Relaxed structures from a DFT study of interstitial H in amorphous Ga-Zn oxide (Ga:Zn = 1:2)

They can include metastable forms and reference structures, such as a clean host or a free molecule. Learned potentials proposed many of the starting structures, and made any amorphous part.

A periodic cell (Ga24HO84Zn48, charge +1), relaxed in HSE06:
157
Lattice="12.5606 0 0 0 12.5606 0 0 0 12.5606" pbc="T T T"
O 4.518 5.909 0.08
Zn 10.901 8.973 0.07
Zn 7.946 7.218 0.319
Zn 3.906 9.958 0.333
Zn 5.269 0.067 0.461
O 2.05 10.678 0.453
O 12.297 3.773 0.646
Ga 5.905 4.874 0.734
O 3.601 0.928 1.01
Ga 8.113 11.718 1.014
O 0.293 0.382 1.126
Zn 2.844 6.526 1.15
O 9.533 8.009 1.051
Zn 0.913 9.355 1.309
Ga 11.345 11.849 1.385
O 6.83 0.404 1.485
Ga 3.609 2.706 1.451
O 3.778 8.193 1.545
O 11.582 10.016 1.571
O 6.829 6.16 1.704
Zn 2.249 12.206 1.687
Zn 0.321 2.182 1.772
O 7.334 10.237 1.768
O 9.634 12.291 1.843
Zn 5.654 7.799 1.932
O 5.135 3.681 1.971
O 4.287 10.85 2.09
Zn 11.434 4.526 2.281
O 2.126 2.919 2.483
Zn 10.291 7.196 2.534
O 1.941 5.94 2.685
Ga 5.898 10.578 2.872
O 11.563 2.678 3.041
Zn 3.102 9.34 3.012
O 9.481 4.651 3.064
O 1.149 8.955 3.135
Zn 8.187 9.171 3.126
Zn 7.933 5.803 3.317
O 11.679 6.211 3.328
Zn 6.783 0.88 3.364
Zn 11.89 9.799 3.5
Ga 2.18 4.393 3.566
O 6.069 8.82 3.56
O 11.717 11.801 3.601
O 2.236 12.217 3.619
Zn 9.722 2.828 3.789
Ga 5.468 3.808 3.84
Zn 0.847 7.134 3.792
O 8.811 7.51 3.809
Zn 9.716 12.073 3.837
O 8.677 1.249 4.207
O 5.604 2.092 4.307
O 3.882 4.642 4.343
O 5.957 11.801 4.256
O 8.678 10.566 4.398
O 6.658 5.014 4.55
H 4.048 5.581 4.622
Zn 3.876 11.725 4.572
Ga 0.706 12.118 4.581
Zn 12.378 2.691 4.819
Zn 10.434 5.426 4.776
O 3.548 9.765 4.814
O 1.079 4.117 4.939
O 11.23 8.979 5.043
Zn 5.112 8.756 5.324
O 10.742 3.591 5.406
Zn 9.419 8.398 5.525
O 0.536 1.079 5.626
O 4.622 6.87 5.553
O 1.43 7.238 5.667
Zn 7.29 11.016 5.662
O 0.922 10.72 5.848
Zn 8.179 1.382 6.007
Ga 6.055 5.891 6.084
Zn 2.14 9.232 6.074
Zn 5.058 1.681 6.155
Zn 0.894 5.45 6.201
O 9.932 6.577 6.242
Ga 11.888 10.006 6.391
O 3.976 12.493 6.401
O 5.827 10.049 6.704
Zn 2.246 1.163 6.777
Zn 3.113 6.901 6.761
O 11.004 11.589 6.764
O 3.508 2.558 6.894
O 8.731 9.505 7.002
O 8.184 12.289 7.043
O 6.764 2.016 7.062
O 7.123 7.008 7.099
Zn 11.874 0.7 7.243
O 8.636 4.257 7.191
Zn 10.58 3.803 7.291
O 5.517 4.553 7.25
Ga 8.658 6.054 7.646
Zn 11.333 7.046 7.588
O 3.139 8.614 7.627
Ga 9.446 11.09 7.593
Ga 4.747 11.298 7.609
O 12.203 5.23 7.688
O 2.502 5.253 7.721
Ga 3.859 3.974 7.946
O 11.825 8.886 7.851
Zn 7.107 9.039 7.894
Ga 7.052 3.68 7.986
O 10.739 2.058 8.072
O 1.007 0.799 8.23
Zn 7.371 0.808 8.733
O 6.036 11.962 8.846
Ga 1.034 5.298 8.946
O 9.879 6.667 8.851
O 3.555 11.324 9.091
O 7.361 5.31 9.186
Zn 6.277 6.848 9.346
O 10.098 10.807 9.312
Zn 1.698 11.875 9.291
Zn 2.966 8.021 9.398
O 7.21 2.703 9.547
Ga 11.523 9.608 9.519
O 1.178 7.007 9.628
Zn 0.748 2.096 9.65
O 4.134 3.673 9.717
O 6.692 8.694 9.689
Ga 10.105 2.021 9.806
O 0.544 10.443 9.931
O 8.956 0.632 9.999
O 4.454 6.67 10.01
O 1.054 3.928 10.137
Ga 4.874 11.929 10.259
Zn 5.608 2.746 10.606
O 9.634 3.639 10.569
Ga 10.089 6.774 10.633
Ga 7.993 4.451 10.723
O 1.638 0.647 10.819
O 11.67 1.951 10.813
O 10.671 8.548 10.774
Ga 9.592 11.707 10.851
Zn 3.625 4.998 11.008
O 4.911 1.006 11.125
O 11.576 5.862 11.267
O 3.324 8.75 11.253
Zn 1.571 9.748 11.345
Zn 6.814 9.754 11.31
Ga 0.567 6.843 11.374
Zn 11.286 3.899 11.536
O 8.629 6.089 11.502
Zn 3.088 1.49 11.597
Ga 4.69 7.535 11.645
Zn 12.511 0.373 11.691
O 5.241 10.986 11.799
O 8.214 11.039 11.848
O 6.61 3.973 11.895
O 11.042 11.705 11.985
O 1.981 5.902 12.067
Zn 1.332 4.079 12.189
O 3.123 3.316 12.328
O 0.382 8.387 12.297
O 6.213 8.202 12.466

A periodic cell (Ga24HO84Zn48, charge -1), relaxed in r2SCAN:
157
Lattice="12.5606 0 0 0 12.5606 0 0 0 12.5606" pbc="T T T"
O 3.13 3.249 0.118
O 4.502 5.897 0.07
Zn 5.232 0.057 0.246
Zn 7.915 7.372 0.247
Zn 3.883 9.93 0.303
O 1.996 10.608 0.438
O 12.228 3.774 0.719
Ga 5.941 4.888 0.71
O 3.514 0.746 0.835
O 0.201 0.288 1.04
O 9.461 8.25 0.986
Ga 8.122 11.728 0.953
Zn 1.557 4.103 1.12
O 6.821 0.437 1.191
Zn 0.993 9.184 1.302
Zn 12.265 2.008 1.523
Zn 3.046 6.39 1.466
Ga 11.332 11.696 1.462
O 6.885 6.233 1.637
O 11.643 9.874 1.624
Zn 2.161 12.163 1.618
Ga 3.81 2.385 1.729
O 3.788 8.109 1.729
O 7.309 10.261 1.706
O 9.627 12.234 1.885
O 5.189 3.819 2.022
Zn 5.684 7.802 1.957
O 4.265 10.754 2.07
Zn 11.192 4.534 2.231
Zn 10.385 7.365 2.33
O 2.189 2.801 2.573
Ga 5.893 10.542 2.837
H 4.699 1.492 2.908
Zn 6.348 0.977 2.983
O 11.255 2.678 2.966
O 2.238 5.466 2.985
Zn 8.317 9.253 2.97
O 11.682 6.253 3.087
O 1.229 8.71 3.124
Zn 3.114 9.331 3.109
O 9.378 4.709 3.167
Zn 7.894 5.992 3.342
Zn 12.058 9.665 3.53
O 11.801 11.693 3.537
Zn 9.264 2.812 3.632
O 6.121 8.833 3.591
O 2.227 12.23 3.553
Zn 0.949 6.836 3.734
O 8.943 7.607 3.703
O 7.219 2.497 3.768
Ga 5.87 3.75 3.802
Ga 2.639 3.914 4.002
Zn 9.855 12.109 4.002
O 6.024 11.9 4.089
O 8.742 10.562 4.38
O 6.553 5.296 4.55
Zn 3.928 11.904 4.452
Zn 12.185 2.658 4.626
Ga 0.722 12.171 4.559
O 4.299 3.4 4.702
Zn 10.37 5.642 4.685
O 9.562 1.286 4.77
O 3.598 9.948 4.856
O 11.288 8.995 5.077
O 1.431 3.522 5.321
Zn 5.116 8.802 5.33
Zn 9.408 8.572 5.441
O 0.309 1.106 5.538
O 11.292 4.139 5.51
Zn 7.298 11.126 5.549
O 1.06 6.771 5.63
O 4.44 7.036 5.665
Zn 8.076 1.509 5.838
O 0.955 10.83 5.883
Zn 0.458 5.032 6.082
Ga 5.826 5.982 6.115
O 4.234 0.141 6.182
Zn 4.774 2.054 6.223
O 9.867 6.734 6.189
Zn 2.417 9.745 6.369
Ga 11.938 10.037 6.406
Zn 2.727 6.895 6.581
O 5.865 10.158 6.63
Zn 1.789 1.967 6.66
O 10.969 11.593 6.685
O 6.632 2.22 6.756
O 8.729 9.552 6.99
O 8.109 12.371 7.027
O 8.632 4.333 7.056
O 7.022 7.049 7.131
Zn 11.69 0.768 7.177
Zn 10.549 3.871 7.282
O 5.433 4.647 7.36
Ga 4.884 11.563 7.448
O 3.395 2.52 7.486
Zn 11.35 7.086 7.494
Ga 9.399 11.164 7.534
Ga 8.636 6.136 7.573
O 2.87 8.53 7.648
O 2.474 5.322 7.83
O 12.11 5.274 7.848
Zn 7.081 9.116 7.848
Ga 7.047 3.726 7.885
O 11.917 8.91 7.857
O 0.849 0.971 8.137
O 10.609 2.124 8.062
Ga 3.822 4.135 8.22
Zn 7.421 0.828 8.695
O 9.866 6.745 8.793
O 3.538 11.447 8.833
O 6.062 12.021 8.833
Ga 1.003 5.314 8.983
Zn 1.705 12.04 9.084
O 7.424 5.294 9.158
Zn 6.317 6.865 9.227
O 10.133 10.909 9.238
O 7.141 2.64 9.38
Zn 2.984 7.894 9.401
Ga 11.553 9.695 9.479
O 6.776 8.718 9.646
Zn 0.73 2.124 9.683
Ga 10.1 2.06 9.849
O 4.532 6.761 9.901
O 1.305 6.902 9.881
O 0.545 10.614 9.923
O 4.09 3.838 9.999
O 8.937 0.672 10.074
Ga 4.761 12.027 10.131
O 0.894 3.95 10.2
Zn 5.647 2.83 10.593
O 9.732 3.712 10.579
Ga 10.143 6.845 10.572
O 1.655 0.633 10.747
Ga 8.113 4.578 10.738
O 10.672 8.632 10.697
Ga 9.574 11.691 10.821
O 11.653 1.813 10.855
O 4.823 1.094 11.014
Zn 6.731 9.798 11.221
O 3.295 8.694 11.327
Zn 1.564 9.722 11.263
Zn 11.674 3.931 11.357
Zn 3.227 4.773 11.4
O 11.545 5.92 11.352
O 8.658 6.23 11.474
Zn 12.528 0.117 11.553
Zn 2.986 1.616 11.636
Ga 0.612 6.726 11.585
Ga 4.699 7.465 11.582
O 5.128 10.993 11.635
O 8.188 11.009 11.795
O 6.724 4.009 11.871
O 11.016 11.474 11.992
O 0.371 8.401 12.246
O 6.142 8.268 12.45
Zn 10.905 9.145 12.518
O 1.843 5.755 12.559

A periodic cell (Ga24HO84Zn48, charge -1), relaxed in HSE06:
157
Lattice="12.5606 0 0 0 12.5606 0 0 0 12.5606" pbc="T T T"
O 1.846 5.754 0.001
O 3.124 3.246 0.112
O 4.51 5.9 0.067
Zn 5.24 0.066 0.229
Zn 7.922 7.357 0.244
Zn 3.873 9.942 0.289
O 1.988 10.612 0.441
O 12.221 3.772 0.722
Ga 5.944 4.891 0.709
O 3.524 0.752 0.838
O 0.18 0.29 1.046
O 9.485 8.201 0.96
Ga 8.124 11.719 0.954
Zn 1.551 4.098 1.107
O 6.824 0.424 1.185
Zn 0.977 9.193 1.297
Ga 11.326 11.682 1.448
Zn 12.223 2.007 1.521
Zn 3.053 6.382 1.468
O 6.882 6.234 1.634
O 11.635 9.87 1.626
Zn 2.165 12.173 1.618
Ga 3.806 2.396 1.722
O 3.793 8.102 1.722
O 7.316 10.261 1.719
Zn 5.688 7.816 1.941
O 9.631 12.235 1.869
O 5.186 3.823 2.012
O 4.262 10.75 2.058
Zn 11.186 4.538 2.232
Zn 10.36 7.364 2.359
O 2.192 2.808 2.564
Ga 5.884 10.56 2.824
H 4.691 1.51 2.91
Zn 6.35 0.987 2.966
O 11.239 2.688 2.969
O 2.247 5.463 2.985
Zn 8.268 9.275 3.047
O 11.678 6.251 3.091
O 1.233 8.707 3.113
Zn 3.117 9.33 3.096
O 9.374 4.726 3.171
Zn 7.884 5.994 3.345
Zn 12.082 9.678 3.536
O 11.804 11.692 3.536
Zn 9.24 2.817 3.609
O 6.115 8.853 3.583
O 2.219 12.227 3.556
O 7.213 2.515 3.734
Zn 0.949 6.83 3.727
O 8.923 7.62 3.716
Ga 5.861 3.754 3.792
Ga 2.638 3.91 3.995
Zn 9.858 12.126 3.983
O 6.011 11.91 4.075
O 8.727 10.606 4.397
O 6.54 5.296 4.546
Zn 3.922 11.904 4.457
Zn 12.173 2.656 4.63
Ga 0.716 12.173 4.56
O 4.297 3.399 4.688
Zn 10.383 5.625 4.691
O 9.55 1.297 4.757
O 3.596 9.943 4.847
O 11.281 9.014 5.073
O 1.434 3.515 5.311
Zn 5.113 8.808 5.325
O 0.305 1.103 5.536
O 11.303 4.136 5.526
Zn 9.423 8.55 5.463
O 1.081 6.753 5.617
Zn 7.28 11.146 5.556
O 4.458 7.042 5.683
Zn 8.097 1.504 5.862
O 0.943 10.821 5.871
Zn 0.473 5.024 6.088
Ga 5.833 5.977 6.118
O 4.245 0.141 6.183
Zn 4.784 2.058 6.221
O 9.873 6.72 6.196
Zn 2.405 9.729 6.346
Ga 11.929 10.04 6.408
Zn 2.736 6.886 6.584
O 5.859 10.166 6.633
Zn 1.793 1.974 6.658
O 6.643 2.238 6.741
O 10.976 11.593 6.719
O 8.729 9.554 6.987
O 8.114 12.372 7.04
O 8.639 4.331 7.072
O 7.032 7.037 7.132
Zn 11.703 0.77 7.187
Zn 10.558 3.874 7.294
O 5.44 4.647 7.362
O 3.404 2.529 7.474
Zn 11.347 7.083 7.51
Ga 9.398 11.158 7.536
Ga 4.883 11.571 7.452
Ga 8.638 6.128 7.577
O 2.849 8.528 7.643
O 2.482 5.315 7.839
O 12.126 5.281 7.849
Zn 7.08 9.112 7.838
Ga 7.052 3.723 7.885
O 11.905 8.914 7.855
O 0.862 0.979 8.136
O 10.621 2.127 8.08
Ga 3.832 4.133 8.219
Zn 7.429 0.818 8.716
O 9.865 6.727 8.797
O 3.541 11.462 8.832
O 6.058 12.026 8.831
Ga 1.01 5.312 8.987
Zn 1.701 12.043 9.098
O 7.422 5.284 9.164
Zn 6.329 6.866 9.237
O 10.116 10.895 9.244
O 7.141 2.635 9.374
Zn 2.996 7.881 9.392
Ga 11.55 9.699 9.475
O 6.786 8.721 9.637
Zn 0.716 2.117 9.691
Ga 10.098 2.057 9.859
O 4.547 6.772 9.913
O 1.321 6.888 9.89
O 0.545 10.604 9.917
O 4.097 3.841 9.995
O 8.947 0.664 10.081
Ga 4.763 12.029 10.127
O 0.879 3.946 10.19
Zn 5.654 2.834 10.591
O 9.724 3.699 10.597
Ga 10.147 6.844 10.572
Ga 8.114 4.577 10.74
O 10.686 8.624 10.687
O 1.649 0.639 10.754
Ga 9.574 11.681 10.824
O 11.646 1.81 10.861
O 4.826 1.093 11.007
Zn 6.73 9.797 11.214
O 11.55 5.923 11.346
O 3.298 8.701 11.322
Zn 1.553 9.712 11.269
Zn 11.669 3.936 11.359
Zn 3.246 4.773 11.407
O 8.659 6.226 11.459
Zn 12.521 0.13 11.568
Zn 2.996 1.608 11.636
Ga 0.618 6.717 11.585
Ga 4.694 7.473 11.59
O 5.128 10.998 11.624
O 8.188 11.009 11.798
O 6.732 4.01 11.878
O 11.014 11.473 11.987
O 0.374 8.387 12.248
O 6.147 8.265 12.441
Zn 10.909 9.111 12.52

A periodic cell (Ga24HO84Zn48, charge -1), relaxed in r2SCAN:
157
Lattice="12.5606 0 0 0 12.5606 0 0 0 12.5606" pbc="T T T"
O 4.569 5.925 0.005
O 3.027 3.488 0.145
Zn 7.924 7.345 0.184
Zn 3.975 10.015 0.341
O 2.106 10.784 0.425
Zn 5.275 0.297 0.577
O 12.034 3.849 0.572
Ga 5.969 4.885 0.722
Zn 1.316 4.44 0.769
O 9.476 8.234 0.906
Ga 8.107 11.689 1.038
O 0.26 0.337 1.104
Zn 2.992 6.596 1.124
Zn 1.016 9.381 1.196
O 3.613 1.083 1.272
Ga 11.37 11.776 1.442
O 6.92 0.471 1.507
Zn 0.014 2.153 1.577
O 6.885 6.248 1.635
O 3.815 8.213 1.631
O 11.667 9.934 1.575
O 7.273 10.25 1.812
Zn 2.305 12.239 1.756
Ga 3.493 2.85 1.893
O 5.47 3.559 1.899
Zn 5.696 7.827 1.904
O 9.643 12.152 1.932
Zn 11.042 4.46 2.118
O 4.22 10.846 2.147
O 1.889 5.599 2.324
Zn 10.255 7.329 2.289
O 1.598 2.978 2.414
O 11.234 2.587 2.926
Ga 5.822 10.54 2.919
O 1.183 8.75 3.011
O 11.504 6.172 3.061
Zn 8.128 9.142 3.117
Zn 3.1 9.302 3.087
O 9.256 4.553 3.159
Zn 7.79 5.875 3.344
Zn 6.785 0.845 3.371
Zn 0.782 6.894 3.355
Zn 11.985 9.648 3.486
Zn 9.429 2.717 3.624
O 6.073 8.784 3.602
O 11.766 11.661 3.59
O 3.712 3.619 3.68
O 8.869 7.487 3.714
O 2.268 12.24 3.701
Ga 5.533 3.69 3.796
Ga 2.02 4.316 3.813
Zn 9.786 11.925 3.939
O 8.749 1.104 4.3
O 5.991 11.793 4.253
Zn 12.238 2.504 4.536
O 6.411 5.147 4.505
O 8.725 10.407 4.512
O 5.992 2.104 4.571
Ga 0.719 12.063 4.624
Zn 10.299 5.582 4.652
Zn 3.867 11.732 4.738
O 3.598 9.768 4.843
O 1.477 5.876 4.859
O 11.358 8.887 5.076
O 1.298 3.336 5.268
O 11.127 3.959 5.427
Zn 5.163 8.759 5.445
Zn 9.44 8.526 5.459
O 0.237 0.984 5.587
O 4.458 6.982 5.726
Zn 7.244 11.037 5.664
O 1.016 10.716 5.896
Zn 7.965 1.336 5.987
Zn 0.323 4.824 6.062
Ga 5.856 5.92 6.116
Zn 2.651 6.67 6.239
O 9.857 6.659 6.171
Zn 5.019 1.514 6.345
Zn 2.4 9.392 6.341
Ga 11.979 9.992 6.399
H 1.619 7.935 6.545
O 4.218 12.305 6.531
Zn 1.832 1.895 6.559
O 5.996 9.994 6.727
O 11 11.553 6.657
Zn 10.259 3.541 7.043
O 8.5 4.28 6.986
O 3.54 2.479 7.115
O 7.039 7.011 7.075
O 8.931 9.399 7.148
O 8.152 12.238 7.051
O 6.73 1.941 7.24
Zn 11.789 0.66 7.296
O 5.489 4.524 7.282
Zn 11.267 7.178 7.532
Ga 8.624 6.085 7.559
Ga 9.47 11.087 7.565
O 2.574 5.275 7.669
O 12.266 5.528 7.685
Ga 4.654 11.02 7.831
O 11.924 8.96 7.912
Zn 7.223 9.058 7.927
O 3.591 9.421 7.861
O 10.473 1.943 7.984
Ga 7.031 3.68 8.001
Ga 3.854 4.006 8.058
O 0.927 1.094 8.175
Zn 7.351 0.743 8.806
Ga 1.136 5.504 8.833
O 9.814 6.77 8.77
O 6.066 11.834 9.036
O 7.438 5.34 9.111
Zn 6.316 6.878 9.219
Zn 1.751 12.247 9.239
Zn 3.199 8.189 9.258
O 10.213 11.047 9.277
O 3.507 11.599 9.369
Ga 11.613 9.809 9.52
O 7.258 2.776 9.6
O 1.454 7.184 9.575
Zn 0.805 2.294 9.705
O 6.804 8.7 9.722
Ga 10.078 2.062 9.816
O 4.083 3.752 9.864
O 4.514 6.791 9.856
O 0.576 10.765 9.939
O 8.88 0.717 10.148
O 0.911 4.15 10.059
O 9.799 3.785 10.413
Ga 4.883 12.152 10.41
Ga 10.123 6.935 10.536
O 11.674 1.884 10.728
Zn 5.661 2.899 10.683
Ga 8.126 4.535 10.667
O 10.639 8.733 10.674
O 1.678 0.9 10.894
Ga 9.591 11.759 10.875
O 11.66 6.104 11.13
Zn 11.65 4.104 11.19
Zn 3.306 4.862 11.203
Zn 1.756 9.946 11.192
O 4.894 1.22 11.312
Ga 0.695 7.002 11.265
O 3.441 8.844 11.286
Zn 6.752 9.872 11.254
O 8.718 6.186 11.457
Ga 4.761 7.525 11.526
Zn 12.537 0.304 11.618
Zn 3.041 1.723 11.876
O 6.754 4.096 11.856
O 8.239 11.028 11.872
O 5.302 11.164 11.936
O 11.048 11.623 12.016
O 1.925 5.962 12.134
O 0.463 8.602 12.091
O 6.192 8.29 12.444
Zn 10.926 9.175 12.503

A periodic cell (Ga24HO84Zn48, charge -1), relaxed in HSE06:
157
Lattice="12.5606 0 0 0 12.5606 0 0 0 12.5606" pbc="T T T"
O 4.573 5.923 0.006
O 3.025 3.483 0.145
Zn 7.924 7.339 0.179
Zn 3.965 10.024 0.334
O 2.096 10.78 0.439
Zn 5.294 0.325 0.549
O 12.033 3.846 0.577
Ga 5.973 4.882 0.718
Zn 1.315 4.434 0.768
O 9.488 8.203 0.892
Ga 8.102 11.689 1.038
O 0.234 0.343 1.108
Zn 2.992 6.576 1.129
Zn 0.999 9.382 1.201
O 3.621 1.084 1.265
Ga 11.358 11.769 1.419
O 6.92 0.47 1.507
Zn 0.008 2.154 1.6
O 6.881 6.247 1.628
O 3.811 8.197 1.627
O 11.657 9.938 1.576
O 7.272 10.254 1.815
Zn 2.334 12.231 1.77
Ga 3.489 2.848 1.884
O 5.479 3.561 1.892
Zn 5.691 7.826 1.894
O 9.641 12.152 1.92
Zn 11.043 4.463 2.12
O 4.209 10.83 2.149
O 1.876 5.59 2.322
Zn 10.226 7.327 2.315
O 1.602 2.974 2.41
O 11.235 2.6 2.943
Ga 5.814 10.542 2.908
O 1.181 8.738 3.006
O 11.494 6.17 3.062
Zn 8.103 9.153 3.148
Zn 3.1 9.283 3.087
O 9.246 4.554 3.157
Zn 7.776 5.869 3.34
Zn 6.779 0.839 3.377
Zn 0.772 6.881 3.355
Zn 12.014 9.669 3.495
Zn 9.421 2.711 3.589
O 3.714 3.637 3.646
O 6.062 8.791 3.591
O 11.766 11.663 3.599
O 8.846 7.489 3.72
O 2.262 12.244 3.712
Ga 5.529 3.69 3.785
Ga 2.023 4.311 3.804
Zn 9.782 11.927 3.921
O 5.991 11.784 4.243
O 8.74 1.11 4.292
O 6.402 5.14 4.505
O 8.724 10.418 4.514
O 5.969 2.106 4.552
Zn 12.233 2.516 4.56
Ga 0.713 12.07 4.63
Zn 10.295 5.567 4.654
Zn 3.865 11.721 4.74
O 3.591 9.759 4.842
O 1.496 5.872 4.851
O 11.355 8.901 5.072
O 1.311 3.335 5.261
O 11.145 3.972 5.446
Zn 5.157 8.762 5.442
Zn 9.45 8.521 5.463
O 0.236 0.987 5.59
O 4.474 6.981 5.735
Zn 7.241 11.036 5.667
O 1.005 10.712 5.887
Zn 8.005 1.325 6.002
Zn 0.344 4.831 6.054
Ga 5.864 5.912 6.119
Zn 2.669 6.656 6.234
O 9.858 6.655 6.171
Zn 5.03 1.527 6.338
Zn 2.401 9.408 6.354
Ga 11.975 9.992 6.401
O 4.232 12.312 6.52
Zn 1.84 1.9 6.564
H 1.631 7.928 6.556
O 5.992 9.995 6.726
O 11.013 11.551 6.693
O 8.518 4.286 7.003
O 3.551 2.49 7.112
Zn 10.299 3.597 7.086
O 7.043 7.002 7.077
O 8.925 9.405 7.14
O 8.164 12.232 7.052
O 6.75 1.949 7.223
Zn 11.793 0.674 7.301
O 5.5 4.523 7.286
Zn 11.269 7.168 7.534
Ga 8.624 6.089 7.559
Ga 9.475 11.08 7.571
O 2.579 5.27 7.674
O 12.276 5.519 7.681
Ga 4.651 11.035 7.826
O 11.917 8.957 7.907
Zn 7.218 9.062 7.92
O 3.589 9.439 7.872
O 10.486 1.968 7.988
Ga 7.044 3.68 7.998
Ga 3.864 4.008 8.058
O 0.934 1.099 8.176
Zn 7.345 0.748 8.802
Ga 1.139 5.501 8.831
O 9.822 6.747 8.771
O 6.063 11.839 9.032
O 7.436 5.334 9.115
Zn 6.329 6.883 9.231
Zn 3.207 8.189 9.261
O 10.195 11.021 9.287
O 3.51 11.635 9.347
Zn 1.737 12.241 9.257
Ga 11.608 9.802 9.514
O 7.252 2.767 9.589
O 1.455 7.173 9.581
Zn 0.801 2.292 9.708
O 6.825 8.704 9.719
Ga 10.073 2.066 9.814
O 4.088 3.761 9.862
O 4.527 6.808 9.867
O 0.577 10.739 9.93
O 0.908 4.15 10.049
O 8.891 0.712 10.132
O 9.786 3.778 10.422
Ga 4.879 12.155 10.399
Ga 10.128 6.928 10.533
O 11.667 1.901 10.726
Zn 5.665 2.905 10.675
Ga 8.126 4.541 10.668
O 10.655 8.718 10.67
O 1.667 0.904 10.901
Ga 9.585 11.757 10.873
O 11.658 6.098 11.131
Zn 11.643 4.1 11.196
Zn 3.31 4.86 11.209
Zn 1.728 9.931 11.215
O 4.894 1.222 11.297
Ga 0.695 6.986 11.264
O 3.433 8.843 11.29
Zn 6.748 9.876 11.251
O 8.716 6.19 11.443
Ga 4.748 7.529 11.539
Zn 12.519 0.343 11.64
Zn 3.045 1.719 11.87
O 6.761 4.095 11.857
O 8.231 11.043 11.871
O 5.29 11.171 11.923
O 11.04 11.638 12.007
O 1.925 5.956 12.134
O 0.459 8.576 12.106
O 6.189 8.288 12.437
Zn 10.932 9.139 12.508
